Relaxed surfaces of WTa35N18 (Cm)

Miller indices refer to the conventional cell with roughly a = 15.9 Å, b = 9.2 Å, c = 9.9 Å, beta = 90.1°. A slab's termination, or an adsorbate's site, needn't be the most stable one. Unless it was free, the lattice is the bulk crystal's, which may come from another functional.

A (310) slab (54 N, 105 Ta and 3 W atoms), relaxed in r2SCAN with the first 54 atoms held:
162
Lattice="9.8601 0 0 0.009 15.8562 0 0 0 27.138" pbc="T T F"
Ta 3.704 0.888 12.046
N 9.847 2.648 12.046
Ta 3.69 6.181 12.047
N 4.917 7.934 12.046
Ta 1.216 9.681 12.044
Ta 3.696 11.463 12.046
N 0.007 13.222 12.04
Ta 1.212 14.984 12.027
Ta 8.624 0.886 12.061
N 4.926 2.645 12.05
Ta 1.185 4.428 12.056
Ta 6.148 4.402 12.056
Ta 8.649 6.165 12.069
N 0.008 7.923 12.065
Ta 6.139 9.689 12.058
Ta 8.647 11.453 12.055
N 4.919 13.216 12.051
Ta 6.141 14.973 12.058
W 1.232 7.077 13.529
N 2.442 0.008 13.565
Ta 1.199 1.772 13.563
Ta 6.133 1.763 13.58
Ta 3.704 3.528 13.57
Ta 8.624 3.517 13.579
N 2.448 5.301 13.566
N 7.38 5.29 13.582
Ta 6.122 7.046 13.583
Ta 3.69 8.809 13.564
Ta 8.649 8.798 13.589
N 2.451 10.571 13.58
N 7.393 10.57 13.573
Ta 1.216 12.34 13.568
Ta 6.132 12.333 13.581
Ta 3.696 14.097 13.567
Ta 8.647 14.094 13.579
N 7.39 15.854 13.586
Ta 3.7 0.889 15.094
Ta 8.631 0.88 15.108
N 7.381 2.64 15.111
N 2.442 2.653 15.092
Ta 1.203 4.425 15.085
Ta 6.132 4.404 15.11
Ta 3.703 6.172 15.097
Ta 8.623 6.169 15.103
N 2.448 7.934 15.085
N 7.38 7.926 15.104
Ta 1.185 9.678 15.087
Ta 6.148 9.691 15.109
Ta 3.713 11.457 15.099
Ta 8.625 11.451 15.109
N 2.451 13.215 15.107
N 7.393 13.221 15.103
Ta 1.216 14.99 15.108
Ta 6.139 14.974 15.109
N 0.008 -0.001 7.496
N 4.917 0.002 7.476
N 4.922 5.284 7.485
N 9.852 5.282 7.481
N 4.923 10.569 7.481
N 9.861 10.587 7.484
Ta 1.072 1.691 7.646
Ta 5.988 1.693 7.637
Ta 3.856 3.582 7.647
Ta 8.791 3.581 7.642
Ta 1.056 6.985 7.637
Ta 5.989 6.985 7.642
Ta 3.858 8.87 7.634
Ta 8.792 8.878 7.64
Ta 1.075 12.295 7.637
Ta 5.992 12.267 7.642
Ta 3.852 14.161 7.633
Ta 8.83 14.153 7.685
W 1.224 14.931 8.94
Ta 3.684 0.9 8.961
Ta 8.638 0.905 8.975
N 2.454 2.637 8.977
N 7.387 2.636 8.963
Ta 1.225 4.378 8.961
Ta 6.153 4.378 8.963
Ta 3.692 6.191 8.961
Ta 8.632 6.196 8.968
N 2.456 7.929 8.962
N 7.391 7.929 8.969
Ta 1.224 9.67 8.956
Ta 6.153 9.666 8.965
Ta 3.694 11.483 8.95
Ta 8.628 11.473 8.961
N 2.471 13.238 8.975
N 7.382 13.211 8.965
Ta 6.147 14.948 8.966
N 2.45 0.004 10.532
N 7.381 0.002 10.543
Ta 1.214 1.739 10.53
Ta 6.155 1.752 10.532
Ta 3.686 3.535 10.536
Ta 8.609 3.533 10.538
N 2.449 5.287 10.548
N 7.392 5.291 10.545
Ta 6.161 7.037 10.54
Ta 1.237 7.052 10.545
Ta 3.69 8.826 10.526
Ta 8.619 8.82 10.538
N 2.455 10.581 10.534
N 7.393 10.57 10.546
Ta 1.229 12.334 10.517
Ta 6.161 12.321 10.541
Ta 3.694 14.113 10.529
Ta 8.605 14.105 10.543
N 4.915 0.002 16.636
Ta 1.216 1.765 16.624
Ta 6.139 1.769 16.639
Ta 3.685 3.518 16.63
Ta 8.626 3.52 16.633
N 4.912 5.288 16.635
N 9.857 5.294 16.623
Ta 1.216 7.063 16.616
Ta 6.14 7.056 16.64
Ta 3.696 8.807 16.632
Ta 8.615 8.813 16.646
N 4.926 10.574 16.636
N 9.85 10.58 16.637
Ta 6.154 12.34 16.64
Ta 1.198 12.362 16.643
Ta 3.695 14.096 16.63
Ta 8.631 14.09 16.636
N 0.014 15.851 16.647
Ta 3.73 0.901 18.19
Ta 8.668 0.916 18.178
N 2.446 2.637 18.218
N 7.377 2.646 18.223
Ta 1.17 4.379 18.187
Ta 6.094 4.379 18.2
Ta 3.728 6.194 18.192
Ta 8.669 6.194 18.19
N 2.443 7.932 18.212
N 7.383 7.928 18.23
Ta 1.166 9.67 18.193
Ta 6.104 9.669 18.202
Ta 3.736 11.477 18.189
Ta 8.667 11.484 18.211
N 2.448 13.237 18.195
N 7.392 13.221 18.243
Ta 6.108 14.947 18.201
W 1.162 14.957 18.179
Ta 1.162 1.581 19.48
Ta 6.107 1.592 19.505
Ta 3.731 3.677 19.498
Ta 8.663 3.688 19.5
Ta 1.169 6.889 19.498
Ta 6.098 6.886 19.503
Ta 3.731 8.97 19.492
Ta 8.667 8.972 19.51
Ta 1.192 12.195 19.502
Ta 6.092 12.171 19.5
Ta 3.726 14.245 19.495
Ta 8.748 14.281 19.452
N 2.449 5.282 19.683
N 7.384 5.288 19.688
N 2.446 10.577 19.684
N 7.388 10.577 19.702
N 2.457 15.84 19.673
N 7.404 15.849 19.681

A (001) slab (36 N, 70 Ta and 2 W atoms), relaxed in r2SCAN with the first 57 atoms held:
108
Lattice="9.155 0 0 4.5775 7.927 0 0 0 34.6379" pbc="T T F"
N 9.155 0.012 12.377
N 4.578 2.649 12.376
N 9.155 5.291 12.389
Ta 1.526 0.88 13.598
Ta 4.578 0.883 13.591
Ta 7.629 0.88 13.598
Ta 3.052 3.522 13.597
Ta 6.103 3.522 13.597
Ta 9.155 3.527 13.598
Ta 4.578 6.166 13.584
Ta 7.631 6.166 13.61
Ta 10.679 6.166 13.61
N 1.526 2.641 14.847
N 7.629 2.641 14.847
N 3.056 5.29 14.843
N 6.099 5.29 14.843
N 3.047 0.01 14.852
N 6.108 0.01 14.852
Ta 3.053 1.768 16.104
Ta 6.102 1.768 16.104
Ta 9.155 1.765 16.098
Ta 4.578 4.414 16.087
Ta 7.636 4.407 16.088
Ta 10.674 4.407 16.088
Ta 6.098 7.039 16.11
Ta 9.155 7.049 16.086
Ta 12.212 7.039 16.11
N 4.578 2.667 17.324
N 9.155 5.302 17.31
N 4.578 7.923 17.328
Ta 1.513 0.894 18.535
Ta 4.578 0.904 18.535
Ta 7.642 0.894 18.535
Ta 3.059 3.56 18.528
Ta 6.096 3.56 18.528
Ta 9.155 3.552 18.524
Ta 7.609 6.185 18.507
Ta 10.701 6.185 18.507
W 4.578 6.233 18.554
N 3.051 0.01 19.771
N 6.104 0.01 19.771
N 7.628 2.669 19.768
N 10.682 2.669 19.768
N 6.097 5.315 19.771
N 12.213 5.315 19.771
Ta 3.057 1.786 21.014
Ta 6.098 1.786 21.014
Ta 9.155 1.787 21.027
Ta 4.578 4.425 21.027
Ta 7.631 4.426 21.028
Ta 10.679 4.426 21.028
Ta 6.095 7.072 21.011
Ta 9.155 7.066 21.034
Ta 12.215 7.072 21.011
N 9.155 0.023 22.237
N 4.578 2.66 22.236
N 9.155 5.303 22.249
N 4.578 2.672 7.726
N 9.155 5.318 7.68
Ta 9.155 3.565 8.649
Ta 7.64 6.153 8.647
Ta 10.67 6.153 8.647
Ta 4.578 0.935 8.714
Ta 3.086 3.54 8.73
Ta 6.069 3.54 8.73
Ta 1.465 0.844 8.759
Ta 7.69 0.844 8.759
W 4.578 6.324 8.863
N 3.052 0.005 9.932
N 6.103 0.005 9.932
N 7.632 2.657 9.929
N 10.678 2.657 9.929
N 6.105 5.3 9.941
N 12.205 5.3 9.941
Ta 3.065 1.783 11.144
Ta 6.09 1.783 11.144
Ta 7.64 4.419 11.148
Ta 10.67 4.419 11.148
Ta 9.155 7.048 11.148
Ta 6.093 7.068 11.15
Ta 12.217 7.068 11.15
Ta 9.155 1.763 11.151
Ta 4.578 4.409 11.164
Ta 1.516 0.89 23.473
Ta 4.578 0.906 23.451
Ta 7.639 0.89 23.473
Ta 3.06 3.532 23.456
Ta 6.095 3.532 23.456
Ta 9.155 3.549 23.471
Ta 4.578 6.19 23.466
Ta 7.641 6.175 23.479
Ta 10.669 6.175 23.479
N 3.055 0.02 24.688
N 6.1 0.02 24.688
N 7.626 2.658 24.687
N 10.684 2.658 24.687
N 6.1 5.296 24.688
N 12.21 5.296 24.688
Ta 3.088 1.796 25.858
Ta 6.067 1.796 25.858
Ta 4.578 4.382 25.86
Ta 7.67 4.442 25.878
Ta 10.64 4.442 25.878
Ta 9.155 7.015 25.879
Ta 9.155 1.751 25.958
Ta 6.078 7.075 25.961
Ta 12.232 7.075 25.961
N 9.155 0.015 26.938

A (201) slab (36 N, 70 Ta and 2 W atoms), relaxed in r2SCAN with the first 41 atoms held:
108
Lattice="9.155 0 0 4.5775 12.6585 0 0 0 26.8327" pbc="T T F"
Ta 4.578 9.716 11.146
Ta 7.63 9.712 11.15
Ta 10.68 9.712 11.15
N 7.628 4.631 11.583
N 10.682 4.631 11.583
Ta 6.096 12.207 12.023
Ta 9.155 12.211 12.017
Ta 12.214 12.207 12.023
N 9.155 1.062 12.092
W 4.578 2.616 12.147
Ta 1.546 2.548 12.155
Ta 7.609 2.548 12.155
N 6.103 10.133 12.62
N 12.207 10.133 12.62
Ta 3.06 5.055 13.034
Ta 6.095 5.055 13.034
Ta 9.155 5.07 13.053
N 4.578 6.561 13.119
Ta 3.051 8.056 13.208
Ta 6.104 8.056 13.208
Ta 9.155 8.053 13.202
N 3.058 2.987 13.625
N 6.097 2.987 13.625
Ta 4.578 10.558 14.087
Ta 7.63 10.566 14.088
Ta 10.68 10.566 14.088
Ta 3.059 0.919 14.213
Ta 6.096 0.919 14.213
Ta 9.155 0.91 14.216
N 9.155 12.079 14.153
N 7.625 8.488 14.673
N 10.685 8.488 14.673
Ta 1.524 3.409 15.106
Ta 4.578 3.408 15.106
Ta 7.631 3.409 15.106
N 9.155 4.91 15.189
Ta 4.578 6.389 15.257
Ta 7.631 6.409 15.273
Ta 10.679 6.409 15.273
N 1.527 1.326 15.684
N 7.628 1.326 15.684
N 7.576 7.883 7.658
N 10.734 7.883 7.658
N 9.155 4.419 7.828
Ta 4.578 3.106 8.006
Ta 1.558 2.836 8.13
Ta 7.597 2.836 8.13
Ta 4.578 5.729 8.137
Ta 7.625 5.95 8.143
Ta 10.685 5.95 8.143
N 1.565 0.862 8.537
N 7.59 0.862 8.537
Ta 9.155 8.395 8.816
N 4.578 10.005 8.841
Ta 6.115 8.435 8.925
Ta 12.195 8.435 8.925
Ta 9.155 11.222 9.199
Ta 6.082 11.539 9.171
Ta 12.228 11.539 9.171
N 3.074 6.351 9.524
N 6.081 6.351 9.524
Ta 3.098 1.209 9.966
Ta 6.057 1.209 9.966
Ta 9.155 1.161 9.971
N 4.578 2.743 10.076
Ta 9.155 4.243 10.111
Ta 3.051 4.226 10.157
Ta 6.104 4.226 10.157
N 7.63 11.801 10.562
N 10.68 11.801 10.562
Ta 4.578 6.733 10.986
Ta 7.625 6.726 10.996
Ta 10.685 6.726 10.996
N 9.155 8.213 11.036
Ta 6.113 8.918 16.16
Ta 9.155 8.868 16.164
Ta 12.197 8.918 16.16
N 4.578 10.424 16.22
Ta 6.118 11.903 16.257
Ta 9.155 11.893 16.287
Ta 12.192 11.903 16.257
N 3.083 6.806 16.764
N 6.072 6.806 16.764
Ta 3.049 1.711 17.126
Ta 6.106 1.711 17.126
Ta 9.155 1.697 17.176
N 4.578 3.178 17.206
Ta 3.099 4.74 17.338
Ta 6.056 4.74 17.338
Ta 9.155 4.785 17.326
N 7.634 12.249 17.766
N 10.676 12.249 17.766
Ta 7.672 7.082 18.113
Ta 10.638 7.082 18.113
Ta 4.578 7.648 18.139
Ta 7.618 10.167 18.283
Ta 10.692 10.167 18.283
W 4.578 10.411 18.276
N 9.155 8.61 18.459
N 7.572 5.08 18.759
N 10.738 5.08 18.759
Ta 1.476 0.029 19.073
Ta 7.679 0.029 19.073
Ta 4.578 0.071 19.148
Ta 1.562 3.099 19.176
Ta 7.593 3.099 19.176
Ta 4.578 2.765 19.265
N 9.155 1.554 19.463

A (112) slab (54 N, 105 Ta and 3 W atoms), relaxed in r2SCAN with the first 54 atoms held:
162
Lattice="9.1537 0 0 -0.0072 18.6767 0 0 0 26.8861" pbc="T T F"
N 1.523 1.663 11.643
N 3.044 10.998 11.643
N 6.08 11.01 11.636
N 7.621 1.671 11.65
Ta 3.043 3.067 12.236
Ta 1.503 12.404 12.233
Ta 4.56 12.413 12.224
Ta 7.61 12.414 12.243
Ta 0.009 3.076 12.257
Ta 6.096 3.074 12.252
N 4.558 14.549 12.34
N 0.004 5.213 12.363
Ta 3.025 7.326 12.437
Ta 6.078 7.354 12.44
Ta 1.514 16.687 12.449
Ta 4.569 16.685 12.449
Ta 9.136 7.344 12.459
Ta 7.62 16.693 12.459
N 1.517 8.752 13.039
N 7.606 8.759 13.031
N 3.044 18.092 13.046
N 6.083 18.096 13.049
Ta 1.519 0.815 13.637
Ta 4.571 0.832 13.646
Ta 7.625 0.819 13.632
Ta 3.034 10.172 13.644
Ta 6.083 10.168 13.639
Ta 9.136 10.167 13.624
N 4.555 2.978 13.747
N 9.139 12.302 13.736
Ta 4.541 5.11 13.84
Ta 7.623 5.119 13.842
Ta 3.043 14.44 13.845
Ta 6.093 14.433 13.832
Ta 9.146 14.439 13.845
W 1.467 5.143 13.851
N 3.022 6.513 14.431
N 6.079 6.513 14.428
N 1.518 15.847 14.441
N 7.613 15.845 14.438
Ta 1.499 7.911 15.022
Ta 4.559 7.927 15.033
Ta 7.606 7.926 15.032
Ta -0.007 17.258 15.025
Ta 3.04 17.258 15.037
N 9.138 0.724 15.133
N 4.562 10.064 15.141
Ta 6.098 17.256 15.052
Ta 3.022 2.876 15.229
Ta 6.082 2.869 15.242
Ta 9.147 2.867 15.209
Ta 1.515 12.194 15.234
Ta 7.621 12.196 15.239
Ta 4.566 12.202 15.251
N 2.976 8.746 7.624
N 6.133 8.748 7.619
N 1.557 18.069 7.625
N 7.567 18.073 7.632
Ta 9.149 0.498 8.091
Ta 4.56 9.855 8.08
Ta 3.062 0.483 8.213
Ta 6.08 0.493 8.214
N 9.148 2.632 8.23
Ta 1.489 9.85 8.202
Ta 7.6 9.865 8.226
N 4.584 11.956 8.233
Ta 0.004 4.661 8.426
Ta 6.088 4.778 8.45
Ta 1.502 14.083 8.438
Ta 7.654 14.112 8.45
Ta 3.061 4.789 8.453
Ta 4.585 13.98 8.45
N 1.488 6.162 8.782
N 7.653 6.153 8.764
N 3.056 15.467 8.752
N 6.069 15.484 8.763
Ta 3.036 7.576 9.335
Ta 6.083 7.557 9.324
Ta 1.508 16.896 9.336
Ta 7.604 16.905 9.348
Ta 4.555 16.853 9.435
Ta 9.139 7.526 9.454
Ta 1.56 2.472 9.623
Ta 7.589 2.475 9.63
Ta 3.01 11.812 9.629
W 6.13 11.795 9.626
N 4.572 0.385 9.668
Ta 4.573 2.538 9.707
N 9.126 9.734 9.664
Ta 9.128 11.875 9.727
N 3.052 3.922 10.322
N 6.092 3.921 10.328
N 7.601 13.246 10.317
N 1.503 13.257 10.318
Ta 4.573 5.379 10.842
Ta 3.039 14.638 10.849
Ta 6.076 14.621 10.845
Ta 9.139 14.719 10.845
Ta 1.524 5.298 10.873
Ta 7.63 5.299 10.853
N 4.56 7.485 10.907
N 9.138 16.821 10.919
Ta 9.151 0.259 11.03
Ta 4.575 9.604 10.999
Ta 6.096 0.249 11.07
Ta 3.052 0.252 11.073
Ta 1.505 9.594 11.072
Ta 7.607 9.599 11.072
N 1.488 4.278 15.835
N 7.628 4.267 15.847
N 3.047 13.604 15.848
N 6.086 13.605 15.844
Ta 3.05 5.673 16.417
Ta 6.056 5.673 16.411
Ta 1.499 15.012 16.421
Ta 7.647 15.006 16.412
Ta 9.136 5.684 16.476
N 9.13 7.796 16.541
Ta 4.565 15.016 16.485
Ta 1.496 0.636 16.626
Ta 4.555 0.571 16.628
Ta 7.626 0.632 16.631
Ta 9.142 9.906 16.633
Ta 3.054 9.977 16.643
Ta 6.074 9.979 16.638
N 4.579 17.131 16.554
N 3.05 2.017 17.148
N 6.06 2.006 17.176
N 1.493 11.358 17.162
N 7.64 11.353 17.165
Ta 1.531 3.435 17.84
Ta 4.56 3.437 17.785
Ta 7.559 3.438 17.844
Ta 3.008 12.78 17.848
Ta 6.135 12.784 17.847
Ta 9.144 12.785 17.788
N 4.552 5.56 17.971
N 9.144 14.907 18.004
W 6.144 17.075 18.003
Ta 7.577 7.743 18.06
Ta 1.54 7.757 18.063
Ta 4.556 7.777 18.078
Ta 0.002 17.128 18.05
Ta 3.06 17.135 18.089
N 7.615 18.414 18.745
N 1.522 18.495 18.75
N 3.037 9.137 18.769
N 6.085 9.126 18.764
Ta 6.025 1.061 19.016
Ta 9.104 1.26 19.04
Ta 1.511 10.53 19.044
Ta 7.628 10.508 19.038
Ta 3.012 1.25 19.059
Ta 2.771 5.544 19.114
Ta 6.322 5.543 19.122
Ta 4.571 10.616 19.056
Ta 1.805 14.919 19.103
Ta 7.33 14.957 19.096
N 9.124 3.285 19.236
N 4.571 12.652 19.239
Ta 4.575 14.73 19.348
Ta 9.127 5.35 19.359

A (10-1) slab (54 N, 105 Ta and 3 W atoms), relaxed in r2SCAN with the first 58 atoms held:
162
Lattice="9.155 0 0 0 18.6605 0 0 0 27.4789" pbc="T T F"
N 1.53 10.632 11.639
N 7.625 10.632 11.639
N 3.051 1.301 11.652
N 6.104 1.301 11.652
Ta 0 9.225 12.248
Ta 3.051 9.231 12.244
Ta 6.104 9.231 12.244
Ta 4.578 18.55 12.228
Ta 1.513 18.557 12.234
Ta 7.642 18.557 12.234
N 0 7.084 12.347
N 4.578 16.413 12.325
Ta 0 4.946 12.44
Ta 3.054 4.946 12.439
Ta 6.101 4.946 12.439
Ta 1.519 14.282 12.455
Ta 4.578 14.276 12.452
Ta 7.636 14.282 12.455
N 1.52 3.527 13.037
N 7.635 3.527 13.037
N 3.056 12.875 13.046
N 6.099 12.875 13.046
W 0 2.105 13.585
Ta 1.524 11.479 13.629
Ta 7.631 11.479 13.629
N 0 0.022 13.733
Ta 3.031 2.12 13.651
Ta 6.124 2.12 13.651
N 4.578 9.323 13.739
Ta 4.578 11.466 13.652
Ta 1.521 7.18 13.846
Ta 4.578 7.186 13.835
Ta 7.634 7.18 13.846
Ta 0 16.531 13.843
Ta 3.053 16.531 13.835
Ta 6.102 16.531 13.835
N 3.051 5.772 14.438
N 6.105 5.772 14.438
N 1.526 15.126 14.442
N 7.629 15.126 14.442
Ta 1.519 4.36 15.019
Ta 4.578 4.365 15.028
Ta 7.636 4.36 15.019
Ta 0 13.714 15.034
Ta 3.052 13.718 15.037
Ta 6.103 13.718 15.037
N 4.578 2.237 15.133
N 0 11.577 15.128
Ta 1.52 0.129 15.234
Ta 4.578 0.108 15.249
Ta 7.635 0.129 15.234
Ta 0 9.437 15.228
Ta 3.06 9.421 15.245
Ta 6.095 9.421 15.245
N 1.527 8.031 15.84
N 7.628 8.031 15.84
N 3.047 17.362 15.827
N 6.108 17.362 15.827
N 3.073 3.549 7.62
N 7.64 12.906 7.634
Ta 4.618 2.387 8.143
Ta 0.025 11.737 8.148
N 4.558 0.308 8.231
Ta 1.542 2.504 8.2
N 9.122 9.665 8.224
Ta 6.075 11.899 8.192
Ta 7.543 2.533 8.278
Ta 2.971 11.883 8.27
Ta 3.054 7.537 8.434
Ta 9.131 7.641 8.436
Ta 7.645 16.83 8.441
Ta 4.563 16.939 8.417
Ta 6.063 7.509 8.454
Ta 1.496 16.822 8.452
N 7.638 6.125 8.733
N 1.51 6.162 8.729
N 3.075 15.434 8.732
N 6.08 15.461 8.731
Ta 3.102 4.747 9.299
Ta 7.647 14.066 9.346
Ta 0.036 4.78 9.409
W 4.619 14.102 9.424
Ta 6.188 4.725 9.453
Ta 1.637 14.05 9.476
Ta 3.015 0.488 9.631
Ta 6.156 0.471 9.615
N 9.141 2.576 9.611
Ta 1.572 9.824 9.61
Ta 7.579 9.843 9.63
N 4.553 11.959 9.624
Ta 9.146 0.44 9.682
Ta 4.564 9.795 9.678
N 3.067 8.385 10.315
N 6.086 8.39 10.315
N 1.516 17.698 10.313
N 7.643 17.689 10.316
Ta 4.579 6.93 10.847
Ta 1.525 6.99 10.84
Ta 7.65 7.025 10.842
Ta 3.081 16.339 10.832
Ta 6.094 16.307 10.829
N 4.574 4.819 10.923
N 0 14.146 10.932
Ta 0.004 16.251 10.856
Ta 4.573 2.703 11.017
Ta -0.001 12.037 11.032
Ta 1.513 2.703 11.054
Ta 7.649 2.693 11.084
Ta 3.063 12.052 11.083
Ta 6.098 12.065 11.051
Ta 0.004 6.622 16.449
Ta 3.064 6.611 16.419
Ta 6.088 6.622 16.389
Ta 7.636 15.948 16.429
Ta 1.511 15.959 16.398
N 0.002 4.511 16.535
Ta 4.579 15.956 16.46
Ta 6.079 2.316 16.645
Ta 9.152 2.413 16.646
Ta 1.503 11.637 16.633
Ta 4.573 11.736 16.631
Ta 7.632 11.668 16.638
N 4.581 13.842 16.554
Ta 3.059 2.345 16.651
N 1.512 0.96 17.163
N 7.641 0.953 17.166
N 3.076 10.264 17.166
N 6.077 10.272 17.166
W 4.586 8.852 17.732
N 4.595 6.768 17.838
Ta 1.582 8.823 17.85
Ta 0.013 18.21 17.785
Ta 6.144 18.162 17.84
Ta 7.558 8.839 17.868
N 0.016 16.072 17.866
Ta 3 18.18 17.86
Ta 7.549 4.605 18.024
Ta 2.968 13.921 18.028
Ta 4.544 4.553 18.071
Ta 9.122 13.874 18.073
Ta 1.486 4.596 18.163
Ta 6.066 13.91 18.172
N 3.067 3.181 18.756
N 6.1 3.208 18.752
N 1.529 12.519 18.75
N 7.636 12.491 18.753
Ta 1.512 1.808 19.045
Ta 7.669 1.815 19.033
Ta 0.02 11.018 19.039
Ta 3.115 11.124 19.027
Ta 6.066 11.118 19.039
Ta 4.597 1.7 19.058
Ta 6.159 6.821 19.202
N 0.02 8.998 19.235
Ta 1.617 16.12 19.199
N 4.6 18.339 19.246
Ta 3.061 6.85 19.277
Ta 9.109 6.927 19.331
Ta 7.618 16.15 19.284
Ta 4.542 16.266 19.333
N 1.523 5.801 19.84
N 6.088 15.105 19.857

A (11-2) slab (54 N, 105 Ta and 3 W atoms), relaxed in r2SCAN with the first 70 atoms held:
162
Lattice="9.1537 0 0 -0.0123 18.6671 0 0 0 27.4656" pbc="T T F"
Ta 1.527 7.593 11.372
Ta 4.594 7.597 11.368
Ta 7.628 7.582 11.385
Ta -0.011 16.902 11.384
Ta 3.039 16.918 11.375
Ta 6.086 16.914 11.388
N 1.535 5.436 11.511
N 7.63 5.434 11.514
N 3.029 14.759 11.511
N 6.086 14.756 11.513
Ta 1.531 3.278 11.639
Ta 4.586 3.279 11.64
Ta 7.637 3.284 11.629
Ta 6.085 12.601 11.638
Ta 9.143 12.623 11.638
Ta 3.032 12.611 11.664
N 0.003 1.89 12.2
N 4.569 11.217 12.206
Ta 1.524 0.497 12.771
Ta 4.577 0.483 12.779
Ta 7.629 0.499 12.765
Ta 0.002 9.836 12.767
Ta 3.057 9.828 12.784
Ta 6.104 9.834 12.785
N 3.053 7.674 12.897
N 6.108 7.672 12.906
N 1.509 16.994 12.902
N 7.627 17.007 12.91
Ta 0.009 5.524 13.037
Ta 3.06 5.524 13.036
Ta 6.11 5.516 13.048
W 1.474 14.845 12.997
Ta 4.548 14.849 13.031
Ta 7.63 14.848 13.022
N 4.575 4.125 13.604
N 0.011 13.479 13.592
Ta 0 2.738 14.165
Ta 3.048 2.737 14.166
Ta 6.094 2.735 14.184
Ta 1.536 12.093 14.165
Ta 4.585 12.068 14.175
Ta 7.633 12.078 14.169
N 3.047 0.575 14.304
N 6.112 0.585 14.306
N 1.522 9.925 14.297
N 7.637 9.924 14.302
Ta 1.532 7.763 14.437
Ta 4.583 7.775 14.422
Ta 7.638 7.767 14.433
Ta 0 17.069 14.437
Ta 3.029 17.083 14.42
Ta 6.089 17.097 14.421
N 0.003 6.371 15.002
N 4.562 15.709 14.984
Ta 1.52 4.979 15.575
Ta 4.577 4.966 15.571
Ta 7.627 4.983 15.562
Ta 0.016 14.329 15.555
Ta 3.05 14.314 15.573
Ta 6.103 14.325 15.559
N 1.52 2.82 15.701
N 7.617 2.824 15.699
N 3.052 12.166 15.702
N 6.111 12.168 15.698
Ta 1.519 0.666 15.825
Ta 4.577 0.687 15.826
Ta 0.008 10.011 15.828
Ta 3.059 10.016 15.817
Ta 6.106 10.01 15.826
Ta 7.62 0.676 15.851
Ta 4.6 6.049 7.558
Ta 1.546 5.899 7.711
Ta 7.563 5.955 7.748
N 9.141 4.365 7.939
N 4.576 13.402 8.18
Ta 4.586 3.47 8.572
N 1.594 0.945 8.745
N 7.569 0.944 8.748
Ta 1.522 3.016 8.699
Ta 7.643 3.016 8.702
Ta 2.983 12.31 8.677
Ta 6.153 12.279 8.674
Ta 9.144 12.505 8.737
Ta 3.014 8.202 8.835
N 6.127 10.211 8.758
N 3.04 10.267 8.762
Ta 0.026 7.889 8.878
W 6.156 8.185 8.946
Ta 4.598 17.266 9.04
Ta 1.525 17.612 9.031
Ta 7.598 17.611 9.017
N 9.141 16.09 9.274
N 4.587 6.799 9.457
Ta 4.577 14.579 9.869
Ta 0.002 5.253 10.007
Ta 3.049 5.382 9.995
Ta 6.103 5.373 10.019
Ta 1.464 14.684 10.012
Ta 7.657 14.681 9.99
N 3.074 3.199 10.11
N 6.087 3.192 10.111
Ta 0.003 1.114 10.209
Ta 3.098 1.063 10.228
Ta 6.061 1.057 10.228
Ta 1.468 10.329 10.158
Ta 7.682 10.314 10.162
Ta 4.583 10.383 10.237
N 1.504 12.505 10.18
N 7.634 12.49 10.173
N -0.007 8.936 10.831
N 4.564 18.293 10.865
N 4.579 8.646 16.367
N -0.012 17.945 16.38
Ta 4.572 16.569 16.94
Ta 0.002 7.178 17.012
Ta 3.072 7.226 16.958
Ta 6.087 7.228 16.958
Ta 1.529 16.569 16.96
Ta 7.617 16.562 16.955
N 3.064 5.084 17.091
N 6.093 5.072 17.081
N 1.526 14.404 17.106
N 7.629 14.404 17.094
Ta 3.043 2.912 17.192
W 6.108 2.911 17.193
Ta 9.142 2.953 17.223
Ta 4.583 12.24 17.245
Ta 1.539 12.252 17.233
Ta 7.624 12.257 17.227
N 4.601 1.585 17.745
N 0.003 10.865 17.766
Ta 0.012 0.059 18.352
Ta 3.118 0.16 18.386
Ta 6.064 0.153 18.364
N 1.575 7.308 18.405
N 7.581 7.303 18.397
Ta 1.541 9.372 18.36
Ta 7.618 9.377 18.358
Ta 4.576 9.544 18.388
N 3.046 16.689 18.446
N 6.102 16.685 18.443
Ta 1.494 5.212 18.501
Ta 7.667 5.2 18.487
Ta 4.591 4.977 18.584
Ta 3.1 14.525 18.607
Ta 6.057 14.525 18.606
Ta 0.002 14.54 18.66
N 9.148 3.862 19.311
N 4.58 13.154 19.321
Ta 7.586 2.276 19.539
Ta 1.567 2.293 19.557
Ta 4.614 2.548 19.599
N 3.029 9.798 19.639
N 6.126 9.793 19.637
Ta 2.956 11.726 19.631
Ta 6.2 11.721 19.63
Ta -0.005 11.918 19.579
N 1.543 0.277 19.811
N 7.628 0.273 19.815
Ta 4.578 16.666 19.868
Ta 1.552 16.904 19.9
Ta 7.6 16.905 19.899
